Relaxed structures from a DFT study of gaseous SnCl3(OtBu); name: (tert-butoxo)trichlorotin

They can include metastable forms and fragments. An ion may have rearranged or come apart. Learned potentials proposed many of the starting structures.

The neutral form of SnCl3(OtBu) (4 C, 3 Cl, 9 H, 1 O and 1 Sn atoms, singlet), relaxed in ωB97X-D3(BJ):
18
pbc="F F F"
Sn 1.365 1.827 0.934
Cl 3.393 1.604 -0.102
Cl 0.944 4.047 1.221
Cl 1.53 0.845 2.997
C -1.319 -0.653 0.858
C -0.412 -0.236 -0.3
C 0.859 -1.085 -0.34
C -1.155 -0.315 -1.633
O -0.078 1.165 -0.142
H -2.207 -0.004 0.893
H -1.651 -1.695 0.735
H -0.79 -0.573 1.82
H 1.402 -1.042 0.62
H 0.614 -2.143 -0.52
H 1.531 -0.744 -1.142
H -1.487 -1.347 -1.83
H -2.038 0.34 -1.613
H -0.5 0.009 -2.456

The cation of SnCl3(OtBu) (4 C, 3 Cl, 9 H, 1 O and 1 Sn atoms, charge +1, doublet), relaxed in ωB97X-D3(BJ):
18
pbc="F F F"
Sn 0.089 -2.627 0.358
Cl -1.556 -3.962 -0.368
Cl 0.405 -2.556 2.583
Cl 1.973 -2.677 -0.881
C 0.177 0.667 -1.591
C -0.222 0.466 0.027
C 1.052 0.603 0.846
C -1.313 1.499 0.314
O -0.749 -0.776 -0.04
H 0.551 1.7 -1.599
H -0.73 0.545 -2.192
H 0.954 -0.062 -1.845
H 0.813 0.43 1.907
H 1.46 1.619 0.747
H 1.828 -0.11 0.53
H -1.627 1.377 1.363
H -2.186 1.349 -0.335
H -0.919 2.515 0.177

The anion of SnCl3(OtBu) (4 C, 3 Cl, 9 H, 1 O and 1 Sn atoms, charge -1, doublet), relaxed in ωB97X-D3(BJ):
18
pbc="F F F"
Sn 1.037 2.354 -0.643
Cl 0.95 1.39 -2.989
Cl 0.593 4.249 0.904
Cl 3.264 1.713 0.008
C -0.834 -0.806 1.573
C -0.326 -0.301 0.215
C 0.945 -1.065 -0.177
C -1.414 -0.488 -0.851
O -0.07 1.084 0.395
H -1.728 -0.237 1.872
H -1.091 -1.879 1.53
H -0.059 -0.656 2.341
H 1.734 -0.899 0.572
H 0.741 -2.147 -0.247
H 1.323 -0.723 -1.153
H -1.685 -1.552 -0.96
H -2.316 0.077 -0.564
H -1.063 -0.113 -1.824
